Relaxed structures from a DFT study of the reaction N-H* + MoCl5 → N-MoCl4* + HCl (first ligand exchange) on β-Si3N4(0001) with 6.0 NH2 and 6.0 NH per nm²

They can include metastable forms and reference structures, such as a clean host or a free molecule. Learned potentials proposed many of the starting structures, and made any amorphous part.

A slab (Cl5H45MoN69Si45, net moment 1 μB), relaxed in r2SCAN+rVV10 with the first 60 atoms held:
165
Lattice="13.1581 0 0 -6.5791 11.3953 0 0 0 25" pbc="T T F"
H 10.907 0.976 6
H 6.859 1.361 6
H 1.971 1.461 6
H 4.328 4.775 6
H 0.28 5.159 6
H 8.55 5.26 6
H -2.251 8.573 6
H 6.859 8.958 6
H 1.971 9.058 6
H 4.546 1.866 6.36
H -0.657 2.727 6.36
H 9.269 3.005 6.359
H -2.033 5.664 6.36
H 5.922 6.525 6.36
H 2.689 6.803 6.359
H 4.546 9.463 6.36
H -0.657 10.323 6.36
H -3.89 10.602 6.359
N 8.772 0 7.197
Si 10.487 0.212 7.197
Si 7.731 1.379 7.197
Si 1.52 2.207 7.197
N -0.203 2.392 7.197
N 4.609 2.426 7.197
N 8.752 2.779 7.197
N 2.193 3.798 7.197
Si 3.908 4.011 7.197
Si 1.152 5.177 7.197
Si 8.099 6.006 7.197
N -1.97 6.225 7.197
N 6.376 6.191 7.197
N 2.173 6.577 7.197
N -4.386 7.597 7.197
Si -2.672 7.809 7.197
Si 7.731 8.975 7.197
Si 1.52 9.804 7.197
N -0.203 9.989 7.197
N 4.609 10.023 7.197
N -4.406 10.375 7.197
N 4.386 0 8.649
N 10.985 1.02 8.649
N 1.97 1.372 8.649
N 6.783 1.406 8.649
Si 5.059 1.591 8.649
Si -1.152 2.42 8.649
Si 9.251 3.586 8.649
N -2.193 3.799 8.649
N 4.406 4.818 8.649
N 0.203 5.205 8.649
N 8.549 5.171 8.649
Si -1.52 5.389 8.649
Si 5.427 6.218 8.649
Si 2.672 7.384 8.649
N 4.386 7.597 8.649
N -2.173 8.617 8.649
N 1.97 8.969 8.649
N 6.782 9.003 8.649
Si 5.059 9.188 8.649
Si -1.152 10.017 8.649
Si -3.908 11.183 8.649
Si 10.49 0.204 10.105
Si 7.738 1.39 10.105
Si 1.506 2.209 10.104
N -0.219 2.39 10.092
N 4.618 2.412 10.093
N 8.76 2.791 10.092
N 2.191 3.8 10.121
Si 3.912 3.996 10.104
Si 1.157 5.188 10.105
Si 8.086 6.007 10.104
N -1.963 6.212 10.091
N 6.36 6.19 10.093
N 2.175 6.596 10.095
N -4.384 7.596 10.12
Si -2.664 7.797 10.102
Si 7.74 8.985 10.103
Si 1.508 9.805 10.106
N -0.217 9.984 10.1
N 4.611 10.008 10.099
N -4.397 10.389 10.092
N 2.192 11.394 10.121
N 10.976 1.012 11.55
N 1.961 1.38 11.551
N 6.799 1.419 11.554
Si 5.081 1.589 11.561
Si -1.165 2.407 11.558
Si 9.245 3.6 11.56
N -2.194 3.799 11.642
N 4.403 4.801 11.551
N 0.212 5.22 11.551
N 8.526 5.17 11.551
Si -1.506 5.385 11.556
Si 5.411 6.199 11.555
Si 2.665 7.398 11.56
N 4.384 7.592 11.647
N -2.167 8.598 11.552
N 1.958 8.979 11.57
N 6.796 9.004 11.552
Si 5.078 9.18 11.559
Si -1.159 9.998 11.572
Si -3.906 11.204 11.554
N -2.184 11.393 11.65
N -0.151 2.417 12.928
N 4.567 2.462 12.932
N 8.746 2.734 12.941
N 6.416 6.201 12.934
N -2.02 6.254 12.932
N 2.168 6.522 12.942
N 4.574 10.063 12.929
N -4.41 10.33 12.926
Si 10.49 0.242 13.033
Si 7.715 1.375 13.033
Si 1.543 2.21 13.022
Si 3.895 4.029 13.026
Si 1.129 5.155 13.024
Si 8.11 5.995 13.021
Si -2.696 7.82 13.013
Si 7.738 8.96 13.011
Si 1.539 9.845 13.02
N -0.154 9.997 12.968
N 8.76 7.583 13.144
N 8.781 0.015 13.157
N 2.191 3.804 13.167
H 4.179 1.832 13.634
H 9.49 2.702 13.638
H -0.496 3.076 13.627
H -2.419 5.621 13.625
H 2.929 6.436 13.618
H -3.662 10.284 13.62
H -0.498 10.677 13.65
H 6.029 6.804 13.654
H 4.782 9.581 13.795
N 10.938 1.121 14.428
N 6.709 1.27 14.414
N 2.113 1.391 14.425
N 4.32 4.936 14.423
N 0.117 5.073 14.414
N 8.673 5.187 14.431
H 1.522 8.016 14.411
N -2.316 8.746 14.402
H 2.981 8.654 14.357
N 6.787 8.947 14.446
H -0.538 5.831 14.545
N 2.005 8.916 14.494
H 1.819 0.441 14.593
H 11.91 1.339 14.58
H 6.049 2.009 14.597
H 8.366 4.245 14.62
H 5.291 5.088 14.646
H -1.353 8.964 14.602
H 6.424 9.819 14.803
H 7.155 8.404 15.214
H -2.795 8.478 15.25
H 7.166 0.95 15.26
H 10.461 0.859 15.283
H 2.11 1.936 15.276
H 3.767 4.786 15.255
H 0.628 4.919 15.274
H 8.721 5.739 15.275
Cl 4.361 9.152 16.416
Cl -0.195 9.341 16.646
Cl 2.071 6.799 16.735
Cl 8.774 0.111 16.788
Mo 2.08 9.15 16.819
Cl 2.164 9.1 19.078

A slab (Cl5H45MoN69Si45, net moment 1 μB), relaxed in r2SCAN+rVV10 with the first 60 atoms held:
165
Lattice="13.1581 0 0 -6.5791 11.3953 0 0 0 25" pbc="T T F"
H 10.907 0.976 6
H 6.859 1.361 6
H 1.971 1.461 6
H 4.328 4.775 6
H 0.28 5.159 6
H 8.55 5.26 6
H -2.251 8.573 6
H 6.859 8.958 6
H 1.971 9.058 6
H 4.546 1.866 6.36
H -0.657 2.727 6.36
H 9.269 3.005 6.359
H -2.033 5.664 6.36
H 5.922 6.525 6.36
H 2.689 6.803 6.359
H 4.546 9.463 6.36
H -0.657 10.323 6.36
H -3.89 10.602 6.359
N 8.772 0 7.197
Si 10.487 0.212 7.197
Si 7.731 1.379 7.197
Si 1.52 2.207 7.197
N -0.203 2.392 7.197
N 4.609 2.426 7.197
N 8.752 2.779 7.197
N 2.193 3.798 7.197
Si 3.908 4.011 7.197
Si 1.152 5.177 7.197
Si 8.099 6.006 7.197
N -1.97 6.225 7.197
N 6.376 6.191 7.197
N 2.173 6.577 7.197
N -4.386 7.597 7.197
Si -2.672 7.809 7.197
Si 7.731 8.975 7.197
Si 1.52 9.804 7.197
N -0.203 9.989 7.197
N 4.609 10.023 7.197
N -4.406 10.375 7.197
N 4.386 0 8.649
N 10.985 1.02 8.649
N 1.97 1.372 8.649
N 6.783 1.406 8.649
Si 5.059 1.591 8.649
Si -1.152 2.42 8.649
Si 9.251 3.586 8.649
N -2.193 3.799 8.649
N 4.406 4.818 8.649
N 0.203 5.205 8.649
N 8.549 5.171 8.649
Si -1.52 5.389 8.649
Si 5.427 6.218 8.649
Si 2.672 7.384 8.649
N 4.386 7.597 8.649
N -2.173 8.617 8.649
N 1.97 8.969 8.649
N 6.782 9.003 8.649
Si 5.059 9.188 8.649
Si -1.152 10.017 8.649
Si -3.908 11.183 8.649
Si 10.49 0.205 10.103
Si 7.741 1.39 10.101
Si 1.506 2.207 10.104
N -0.219 2.39 10.092
N 4.615 2.409 10.09
N 8.761 2.792 10.09
N 2.191 3.799 10.122
Si 3.912 3.995 10.1
Si 1.158 5.188 10.104
Si 8.086 6.008 10.103
N -1.96 6.214 10.094
N 6.361 6.192 10.093
N 2.177 6.596 10.097
N -4.385 7.598 10.124
Si -2.665 7.798 10.104
Si 7.738 8.985 10.106
Si 1.507 9.803 10.108
N -0.218 9.98 10.102
N 4.61 10.009 10.101
N -4.4 10.387 10.093
N 2.192 11.392 10.125
N 10.968 1.019 11.547
N 1.957 1.374 11.55
N 6.798 1.413 11.545
Si 5.079 1.575 11.548
N 4.408 4.799 11.547
Si -1.165 2.411 11.556
Si 9.251 3.606 11.553
N -2.189 3.807 11.644
N 0.217 5.225 11.555
N 8.532 5.176 11.551
Si -1.502 5.394 11.562
Si 5.414 6.201 11.554
Si 2.668 7.397 11.561
N -2.17 8.596 11.559
N 1.951 8.977 11.579
N 6.794 9.005 11.558
Si 5.076 9.185 11.562
Si -1.162 9.995 11.571
Si -3.912 11.198 11.557
N -2.19 11.384 11.645
N 4.385 7.595 11.651
N -0.149 2.417 12.926
N 4.557 2.44 12.912
N 8.754 2.734 12.925
N 6.422 6.207 12.93
N -2.012 6.264 12.943
N 2.185 6.511 12.949
N 4.574 10.079 12.933
N -4.421 10.331 12.936
Si 10.477 0.255 13.03
Si 7.713 1.385 13.022
Si 1.544 2.203 13.02
Si 3.905 4.007 13.01
Si 1.141 5.142 13.022
Si 8.116 5.999 13.022
Si -2.692 7.831 13.029
Si 7.727 8.96 13.024
Si 1.528 9.843 13.03
N -0.163 10.002 12.972
N 8.769 0.014 13.183
N 2.201 3.794 13.161
N 8.761 7.59 13.164
H 4.183 1.814 13.623
H 9.495 2.699 13.625
H -0.485 3.087 13.619
H -2.406 5.628 13.636
H 2.965 6.402 13.601
H -3.669 10.286 13.625
H 6.026 6.798 13.656
H -0.516 10.676 13.654
H 4.809 9.603 13.796
H 1.68 7.916 14.239
N 10.908 1.177 14.409
N 6.704 1.35 14.396
N 2.11 1.391 14.429
N 4.365 4.877 14.409
N 0.138 5.048 14.415
N 8.673 5.181 14.429
N -2.316 8.772 14.418
H 3.018 8.776 14.402
N 2.002 8.867 14.475
N 6.75 8.94 14.458
H 1.815 0.443 14.605
H 11.881 1.398 14.558
H 6.054 2.104 14.551
H 8.367 4.236 14.606
H 5.335 5.058 14.608
H -0.511 5.807 14.561
H -1.352 8.962 14.642
H 6.423 9.82 14.834
H 7.122 8.385 15.215
H 10.457 0.886 15.266
H 7.115 1.008 15.252
H 2.12 1.942 15.275
H 3.828 4.73 15.25
H 0.654 4.883 15.271
H 8.714 5.725 15.278
H -2.81 8.497 15.256
Cl 3.148 6.89 16.535
Cl -0.029 7.64 16.498
Cl 3.851 10.124 16.543
Mo 1.907 8.859 16.783
Cl 0.598 10.778 16.838
Cl 2.055 8.757 19.031

A slab (Cl5H45MoN69Si45, net moment 1 μB), relaxed in r2SCAN+rVV10 with the first 60 atoms held:
165
Lattice="13.1581 0 0 -6.5791 11.3953 0 0 0 25" pbc="T T F"
H 10.907 0.976 6
H 6.859 1.361 6
H 1.971 1.461 6
H 4.328 4.775 6
H 0.28 5.159 6
H 8.55 5.26 6
H -2.251 8.573 6
H 6.859 8.958 6
H 1.971 9.058 6
H 4.546 1.866 6.36
H -0.657 2.727 6.36
H 9.269 3.005 6.359
H -2.033 5.664 6.36
H 5.922 6.525 6.36
H 2.689 6.803 6.359
H 4.546 9.463 6.36
H -0.657 10.323 6.36
H -3.89 10.602 6.359
N 8.772 0 7.197
Si 10.487 0.212 7.197
Si 7.731 1.379 7.197
Si 1.52 2.207 7.197
N -0.203 2.392 7.197
N 4.609 2.426 7.197
N 8.752 2.779 7.197
N 2.193 3.798 7.197
Si 3.908 4.011 7.197
Si 1.152 5.177 7.197
Si 8.099 6.006 7.197
N -1.97 6.225 7.197
N 6.376 6.191 7.197
N 2.173 6.577 7.197
N -4.386 7.597 7.197
Si -2.672 7.809 7.197
Si 7.731 8.975 7.197
Si 1.52 9.804 7.197
N -0.203 9.989 7.197
N 4.609 10.023 7.197
N -4.406 10.375 7.197
N 4.386 0 8.649
N 10.985 1.02 8.649
N 1.97 1.372 8.649
N 6.783 1.406 8.649
Si 5.059 1.591 8.649
Si -1.152 2.42 8.649
Si 9.251 3.586 8.649
N -2.193 3.799 8.649
N 4.406 4.818 8.649
N 0.203 5.205 8.649
N 8.549 5.171 8.649
Si -1.52 5.389 8.649
Si 5.427 6.218 8.649
Si 2.672 7.384 8.649
N 4.386 7.597 8.649
N -2.173 8.617 8.649
N 1.97 8.969 8.649
N 6.782 9.003 8.649
Si 5.059 9.188 8.649
Si -1.152 10.017 8.649
Si -3.908 11.183 8.649
Si 10.488 0.198 10.087
Si 7.734 1.387 10.1
Si 1.507 2.207 10.104
N -0.221 2.389 10.098
N 4.61 2.412 10.086
N 8.772 2.78 10.097
N 2.189 3.798 10.123
Si 3.91 3.997 10.1
Si 1.161 5.191 10.103
Si 8.084 6.006 10.103
N -1.962 6.215 10.091
N 6.358 6.186 10.096
N 2.178 6.6 10.103
N 8.769 7.596 10.119
Si -2.67 7.799 10.1
Si 7.738 8.987 10.1
Si 1.502 9.8 10.111
N -0.22 9.986 10.101
N 4.616 10.01 10.101
N -4.403 10.391 10.093
N 2.194 11.391 10.13
N 10.979 1.013 11.549
N 6.787 1.412 11.541
Si 5.066 1.582 11.545
Si 9.258 3.602 11.55
Si -1.497 5.398 11.55
N -2.172 8.596 11.549
N 1.927 1.374 11.563
Si -1.161 2.423 11.554
N -2.182 3.809 11.635
N 4.393 4.802 11.551
N 0.221 5.224 11.558
N 8.54 5.171 11.553
Si 5.41 6.194 11.557
Si 2.667 7.407 11.567
N 1.944 8.982 11.588
N 6.795 9.014 11.552
Si 5.083 9.176 11.558
Si -1.177 10.002 11.56
Si -3.924 11.199 11.56
N -2.204 11.392 11.638
N 4.386 7.597 11.656
Si 10.402 0.193 12.935
N 4.525 2.451 12.901
N 8.78 2.711 12.928
N 6.42 6.194 12.932
N -2.002 6.262 12.931
N 4.556 10.062 12.938
N -4.419 10.324 12.936
Si 7.681 1.401 13.03
Si 1.532 2.209 13.036
N -0.192 2.412 12.981
Si 3.881 4.022 13.024
Si 1.133 5.177 13.035
Si 8.113 6.008 13.012
N 2.179 6.542 12.968
Si -2.679 7.829 13.023
Si 7.734 8.946 13.015
N -0.185 10.009 12.955
N -4.377 7.583 13.132
Si 1.497 9.825 13.05
N 8.732 0.021 13.162
N 2.169 3.807 13.167
H 4.167 1.821 13.616
H -0.453 3.202 13.583
H 2.959 6.433 13.622
H 6.09 6.88 13.613
H -3.67 10.289 13.627
H -2.264 5.628 13.677
H 4.305 9.459 13.719
H -0.577 10.598 13.687
H 8.948 3.259 13.767
H 11.989 1.369 14.236
H 1.882 7.963 14.253
N 2.087 1.39 14.436
N 6.675 1.413 14.393
N 4.346 4.859 14.427
N 0.116 5.087 14.429
N -2.304 8.73 14.428
N 6.769 8.808 14.41
N 11.059 0.964 14.472
H 5.981 2.133 14.508
N 8.581 5.153 14.457
N 1.94 8.965 14.514
H 1.809 0.437 14.614
H 5.274 5.213 14.575
H -0.441 5.911 14.614
H -1.351 8.868 14.735
H 6.08 9.481 14.7
H 10.46 1.705 14.832
H 7.87 4.556 14.864
H 11.125 0.237 15.205
H 3.744 4.973 15.226
H 8.948 5.747 15.189
H 7.18 8.371 15.222
H -2.88 8.53 15.234
H 7.013 1.028 15.264
H 2.148 1.934 15.285
H 0.664 4.899 15.262
Cl 2.457 6.747 16.408
Mo 2.13 9.118 16.448
Cl 4.515 9.589 16.356
Cl 8.515 0.056 16.522
Cl -0.179 8.89 16.844
Cl 2.436 8.976 18.745

A slab (Cl5H45MoN69Si45, net moment 1 μB), relaxed in r2SCAN+rVV10 with the first 60 atoms held:
165
Lattice="13.1581 0 0 -6.5791 11.3953 0 0 0 25" pbc="T T F"
H 10.907 0.976 6
H 6.859 1.361 6
H 1.971 1.461 6
H 4.328 4.775 6
H 0.28 5.159 6
H 8.55 5.26 6
H -2.251 8.573 6
H 6.859 8.958 6
H 1.971 9.058 6
H 4.546 1.866 6.36
H -0.657 2.727 6.36
H 9.268 3.005 6.359
H -2.033 5.664 6.36
H 5.922 6.525 6.36
H 2.69 6.803 6.359
H 4.546 9.463 6.36
H -0.657 10.323 6.36
H -3.89 10.602 6.359
N 8.772 0 7.197
Si 10.487 0.212 7.197
Si 7.731 1.378 7.197
Si 1.52 2.207 7.197
N -0.203 2.392 7.197
N 4.609 2.426 7.197
N 8.752 2.779 7.197
N 2.193 3.798 7.197
Si 3.908 4.011 7.197
Si 1.152 5.177 7.197
Si 8.099 6.006 7.197
N -1.97 6.225 7.197
N 6.376 6.19 7.197
N 2.173 6.577 7.197
N -4.386 7.597 7.197
Si -2.672 7.809 7.197
Si 7.731 8.975 7.197
Si 1.52 9.804 7.197
N -0.203 9.989 7.197
N 4.609 10.023 7.197
N -4.406 10.375 7.197
N 4.386 0 8.649
N 10.985 1.02 8.649
N 1.97 1.372 8.649
N 6.782 1.406 8.649
Si 5.059 1.591 8.649
Si -1.152 2.42 8.649
Si 9.251 3.586 8.649
N -2.193 3.798 8.649
N 4.406 4.818 8.649
N 0.203 5.205 8.649
N 8.549 5.171 8.649
Si -1.52 5.39 8.649
Si 5.427 6.218 8.649
Si 2.672 7.384 8.649
N 4.386 7.597 8.649
N -2.173 8.617 8.649
N 1.97 8.969 8.649
N 6.782 9.003 8.649
Si 5.059 9.188 8.649
Si -1.152 10.017 8.649
Si -3.908 11.183 8.649
N 8.77 -0.001 10.121
Si 10.489 0.205 10.104
Si 7.738 1.39 10.105
Si 1.506 2.209 10.104
N -0.219 2.39 10.092
N 4.618 2.412 10.094
N 8.76 2.791 10.093
N 2.191 3.8 10.122
Si 3.911 3.996 10.104
Si 1.157 5.188 10.104
Si 8.086 6.006 10.104
N -1.963 6.212 10.092
N 6.36 6.19 10.094
N 2.176 6.595 10.095
N -4.384 7.596 10.121
Si -2.664 7.798 10.102
Si 7.74 8.985 10.103
Si 1.508 9.806 10.106
N -0.218 9.984 10.101
N 4.61 10.008 10.099
N -4.398 10.389 10.093
N 10.975 1.013 11.549
N 1.961 1.38 11.552
N 6.799 1.42 11.555
Si 5.081 1.59 11.562
Si -1.165 2.407 11.557
Si 9.245 3.6 11.56
N -2.194 3.799 11.643
N 4.402 4.801 11.552
N 0.213 5.221 11.551
N 8.526 5.17 11.552
Si -1.506 5.385 11.557
Si 5.411 6.199 11.555
Si 2.665 7.398 11.56
N 4.384 7.592 11.648
N -2.167 8.598 11.553
N 1.958 8.98 11.569
N 6.796 9.003 11.553
Si 5.077 9.179 11.558
Si -1.158 9.999 11.571
Si -3.906 11.204 11.555
N -2.184 11.394 11.652
N -0.151 2.415 12.928
N 4.569 2.463 12.936
N 8.747 2.736 12.943
N 6.416 6.2 12.935
N -2.02 6.253 12.933
N 2.167 6.523 12.943
N 4.575 10.064 12.929
N -4.409 10.329 12.927
Si 10.49 0.242 13.033
Si 7.717 1.375 13.032
Si 1.543 2.209 13.022
Si 3.895 4.029 13.026
Si 1.13 5.155 13.024
Si 8.11 5.994 13.022
Si -2.698 7.819 13.012
Si 7.738 8.96 13.012
Si 1.541 9.846 13.018
N -0.154 10 12.967
N 8.759 7.582 13.148
N 8.783 0.015 13.156
N 2.191 3.803 13.168
H 4.179 1.832 13.635
H 9.493 2.701 13.638
H -0.497 3.073 13.628
H -2.419 5.62 13.625
H 2.928 6.439 13.619
H -3.661 10.281 13.62
H -0.491 10.689 13.644
H 6.025 6.798 13.657
H 4.805 9.589 13.794
N 10.937 1.119 14.429
N 6.715 1.266 14.418
N 2.114 1.391 14.425
N 4.318 4.939 14.425
N 0.121 5.071 14.416
N 8.673 5.187 14.433
H 1.554 8.011 14.408
N -2.311 8.745 14.401
H 2.995 8.692 14.365
N 6.785 8.952 14.449
N 2.01 8.925 14.49
H 1.823 0.439 14.589
H 11.907 1.339 14.587
H 6.056 2.006 14.603
H 8.369 4.243 14.619
H 5.29 5.083 14.65
H -0.533 5.829 14.556
H -1.347 8.975 14.577
H 6.439 9.829 14.81
H 7.154 8.404 15.214
H 10.451 0.863 15.281
H 7.188 0.963 15.263
H 2.108 1.933 15.277
H 3.767 4.777 15.256
H 0.629 4.9 15.274
H 8.716 5.738 15.278
H -2.77 8.467 15.257
Cl 4.348 9.122 16.426
Cl -0.186 9.433 16.609
Cl 8.813 0.161 16.841
Cl 1.954 6.849 16.788
Mo 2.069 9.196 16.817
Cl 2.219 9.169 19.08

A slab (Cl4H44MoN69Si45, net moment 1 μB), relaxed in r2SCAN+rVV10 with the first 60 atoms held:
163
Lattice="13.1581 0 0 -6.5791 11.3953 0 0 0 25" pbc="T T F"
H 10.907 0.976 6
H 6.859 1.361 6
H 1.971 1.461 6
H 4.328 4.775 6
H 0.28 5.159 6
H 8.55 5.26 6
H -2.251 8.573 6
H 6.859 8.958 6
H 1.971 9.058 6
H 4.546 1.866 6.36
H -0.657 2.727 6.36
H 9.269 3.005 6.359
H -2.033 5.664 6.36
H 5.922 6.525 6.36
H 2.689 6.803 6.359
H 4.546 9.463 6.36
H -0.657 10.323 6.36
H -3.89 10.602 6.359
N 8.772 0 7.197
Si 10.487 0.212 7.197
Si 7.731 1.379 7.197
Si 1.52 2.207 7.197
N -0.203 2.392 7.197
N 4.609 2.426 7.197
N 8.752 2.779 7.197
N 2.193 3.798 7.197
Si 3.908 4.011 7.197
Si 1.152 5.177 7.197
Si 8.099 6.006 7.197
N -1.97 6.225 7.197
N 6.376 6.191 7.197
N 2.173 6.577 7.197
N -4.386 7.597 7.197
Si -2.672 7.809 7.197
Si 7.731 8.975 7.197
Si 1.52 9.804 7.197
N -0.203 9.989 7.197
N 4.609 10.023 7.197
N -4.406 10.375 7.197
N 4.386 0 8.649
N 10.985 1.02 8.649
N 1.97 1.372 8.649
N 6.783 1.406 8.649
Si 5.059 1.591 8.649
Si -1.152 2.42 8.649
Si 9.251 3.586 8.649
N -2.193 3.799 8.649
N 4.406 4.818 8.649
N 0.203 5.205 8.649
N 8.549 5.171 8.649
Si -1.52 5.389 8.649
Si 5.427 6.218 8.649
Si 2.672 7.384 8.649
N 4.386 7.597 8.649
N -2.173 8.617 8.649
N 1.97 8.969 8.649
N 6.782 9.003 8.649
Si 5.059 9.188 8.649
Si -1.152 10.017 8.649
Si -3.908 11.183 8.649
Si 10.493 0.202 10.106
Si 7.738 1.392 10.105
Si 1.504 2.205 10.102
N -0.219 2.397 10.096
N 4.619 2.418 10.096
N 8.763 2.79 10.094
N 2.189 3.799 10.124
Si 3.91 3.998 10.098
Si 1.153 5.179 10.099
Si 8.09 6.008 10.101
N -1.962 6.215 10.09
N 6.362 6.186 10.091
N 2.187 6.583 10.105
N -4.386 7.599 10.12
Si -2.667 7.801 10.103
Si 7.741 8.99 10.103
Si 1.5 9.81 10.095
N -0.219 9.987 10.097
N 4.611 10.006 10.1
N -4.397 10.393 10.095
N 2.192 11.391 10.125
Si 2.706 7.429 11.512
N 4.389 0.006 11.649
N 10.989 1.002 11.558
N 1.961 1.386 11.554
N 6.798 1.425 11.554
Si 5.084 1.59 11.56
Si -1.167 2.406 11.559
Si 9.242 3.601 11.56
N -2.194 3.799 11.646
N 4.38 4.824 11.551
N 0.209 5.236 11.555
N 8.535 5.177 11.55
Si -1.525 5.39 11.555
Si 5.431 6.2 11.554
N -2.169 8.602 11.552
N 1.943 8.961 11.561
N 6.802 9.019 11.555
Si 5.091 9.197 11.566
Si -1.169 10.006 11.561
Si -3.909 11.204 11.559
N 4.4 7.597 11.65
N -0.146 2.427 12.927
N 4.584 2.468 12.94
N 8.741 2.74 12.942
N 6.428 6.213 12.933
N -2.024 6.259 12.933
N -0.156 10.006 12.939
N 4.555 10.055 12.936
N -4.411 10.34 12.938
Si 10.484 0.239 13.04
Si 7.709 1.382 13.038
Si 1.545 2.204 13.025
Si 3.912 4.024 13.02
Si 1.078 5.084 13.028
Si 8.126 6.009 13.021
N 2.184 6.553 13.014
Si -2.684 7.838 13.027
Si 7.732 8.969 13.027
Si 1.531 9.859 12.991
N 8.774 0.021 13.133
N 2.2 3.811 13.149
N -4.387 7.601 13.152
H 9.477 2.716 13.648
H -2.452 5.631 13.615
H 3.039 6.286 13.559
H 6.092 6.9 13.609
H 1.752 7.257 13.632
H -3.665 10.307 13.634
H 4.222 1.84 13.656
H -0.541 2.981 13.683
H 4.398 9.461 13.744
H -0.517 10.634 13.658
N 6.731 1.266 14.435
N 2.113 1.414 14.438
N 4.278 5.013 14.369
N 0.124 5.139 14.43
N 8.696 5.197 14.425
N -2.279 8.743 14.425
N 6.758 8.879 14.429
N 1.97 8.976 14.439
N 10.9 1.114 14.452
H -0.597 5.846 14.474
H 1.812 0.469 14.621
H 8.375 4.26 14.618
H 5.229 5.287 14.556
H 11.878 1.241 14.667
H 6.104 2.017 14.676
H -1.316 8.886 14.692
H 6.137 9.616 14.719
H 3.737 4.925 15.218
H 7.155 8.425 15.238
H -2.813 8.505 15.25
H 10.392 0.809 15.278
H 7.181 0.873 15.256
H 2.112 1.971 15.281
H 0.643 5.121 15.301
H 8.733 5.752 15.269
Mo 2.109 8.877 16.151
Cl 2.267 6.553 16.627
Cl 4.412 8.955 16.61
Cl 2.077 11.138 16.821
Cl -0.084 8.746 16.957

A slab (Cl4H44MoN69Si45, net moment 1 μB), relaxed in r2SCAN+rVV10 with the first 60 atoms held:
163
Lattice="13.1581 0 0 -6.5791 11.3953 0 0 0 25" pbc="T T F"
H 10.907 0.976 6
H 6.859 1.361 6
H 1.971 1.461 6
H 4.328 4.775 6
H 0.28 5.159 6
H 8.55 5.26 6
H -2.251 8.573 6
H 6.859 8.958 6
H 1.971 9.058 6
H 4.546 1.866 6.36
H -0.657 2.727 6.36
H 9.268 3.005 6.359
H -2.033 5.664 6.36
H 5.922 6.525 6.36
H 2.69 6.803 6.359
H 4.546 9.463 6.36
H -0.657 10.323 6.36
H -3.89 10.602 6.359
N 8.772 0 7.197
Si 10.487 0.212 7.197
Si 7.731 1.378 7.197
Si 1.52 2.207 7.197
N -0.203 2.392 7.197
N 4.609 2.426 7.197
N 8.752 2.779 7.197
N 2.193 3.798 7.197
Si 3.908 4.011 7.197
Si 1.152 5.177 7.197
Si 8.099 6.006 7.197
N -1.97 6.225 7.197
N 6.376 6.19 7.197
N 2.173 6.577 7.197
N -4.386 7.597 7.197
Si -2.672 7.809 7.197
Si 7.731 8.975 7.197
Si 1.52 9.804 7.197
N -0.203 9.989 7.197
N 4.609 10.023 7.197
N -4.406 10.375 7.197
N 4.386 0 8.649
N 10.985 1.02 8.649
N 1.97 1.372 8.649
N 6.782 1.406 8.649
Si 5.059 1.591 8.649
Si -1.152 2.42 8.649
Si 9.251 3.586 8.649
N -2.193 3.798 8.649
N 4.406 4.818 8.649
N 0.203 5.205 8.649
N 8.549 5.171 8.649
Si -1.52 5.39 8.649
Si 5.427 6.218 8.649
Si 2.672 7.384 8.649
N 4.386 7.597 8.649
N -2.173 8.617 8.649
N 1.97 8.969 8.649
N 6.782 9.003 8.649
Si 5.059 9.188 8.649
Si -1.152 10.017 8.649
Si -3.908 11.183 8.649
N 8.774 -0.001 10.121
Si 10.494 0.197 10.103
Si 7.737 1.385 10.102
Si 1.508 2.207 10.107
N -0.22 2.399 10.1
N 4.613 2.411 10.094
N 8.755 2.793 10.091
N 2.19 3.801 10.125
Si 3.916 3.998 10.106
Si 1.166 5.191 10.095
Si 8.086 6.01 10.098
N -1.972 6.21 10.105
N 6.363 6.187 10.097
N 2.179 6.592 10.097
N -4.383 7.6 10.124
Si -2.67 7.808 10.099
Si 7.736 8.99 10.102
Si 1.511 9.804 10.103
N -0.216 9.987 10.091
N 4.62 10.007 10.095
N -4.394 10.387 10.096
Si -1.498 5.337 11.512
N 4.387 0.001 11.646
N 10.989 0.995 11.555
N 1.952 1.378 11.558
N 6.795 1.415 11.55
Si 5.077 1.59 11.561
Si -1.16 2.388 11.566
Si 9.233 3.592 11.555
N 4.414 4.796 11.554
N 0.209 5.232 11.562
N 8.567 5.191 11.551
Si 5.414 6.198 11.56
Si 2.67 7.405 11.561
N 4.389 7.591 11.648
N -2.15 8.596 11.555
N 1.955 8.972 11.552
N 6.798 9.004 11.554
Si 5.078 9.179 11.559
Si -1.148 10.021 11.555
Si -3.912 11.203 11.559
N 10.958 3.786 11.651
N -0.149 2.423 12.936
N 4.581 2.456 12.942
N 8.744 2.722 12.934
N 6.425 6.192 12.94
N 2.164 6.528 12.939
N -0.147 10.016 12.933
N 4.581 10.046 12.938
N -4.405 10.309 12.928
Si 10.48 0.215 13.027
Si 7.719 1.353 13.021
Si 1.544 2.197 13.04
Si 3.921 4.028 13.038
Si 1.194 5.14 12.991
Si 8.108 5.996 13.02
N -1.995 6.227 13.014
Si -2.716 7.92 13.029
Si 7.715 8.956 13.025
Si 1.551 9.801 13.028
N 2.21 3.787 13.133
N -4.379 7.585 13.149
N 2.196 11.394 13.151
H 4.194 1.831 13.649
H 9.508 2.669 13.609
H -2.654 5.62 13.558
H -1.169 6.251 13.632
H 4.179 9.417 13.634
H -0.479 10.697 13.618
H -0.584 2.855 13.746
H 2.888 6.526 13.658
H 6.062 6.82 13.655
H -3.731 10.379 13.686
N 10.887 1.104 14.429
N 6.732 1.265 14.426
N 4.311 4.934 14.435
N 0.21 5.202 14.439
N 8.781 5.185 14.369
N -2.192 8.716 14.432
N 6.748 8.858 14.439
N 2.133 8.997 14.425
N 2.094 1.4 14.453
H -1.217 8.979 14.486
H 6.083 2.012 14.622
H 8.543 4.224 14.558
H 6.081 9.591 14.626
H 1.71 0.494 14.673
H 11.837 1.273 14.719
H 5.274 5.101 14.675
H 1.776 8.091 14.692
H 10.296 0.988 15.239
H 8.976 5.697 15.219
H 7.193 0.951 15.268
H 2.087 1.996 15.277
H 3.745 4.742 15.256
H -2.478 8.28 15.302
H 7.228 8.573 15.281
H 2.193 9.578 15.251
Mo 0.054 5.13 16.151
Cl -1.018 3.09 16.609
Cl -2.041 6.144 16.63
Cl 2.034 4.037 16.822
Cl 1.027 7.101 16.956
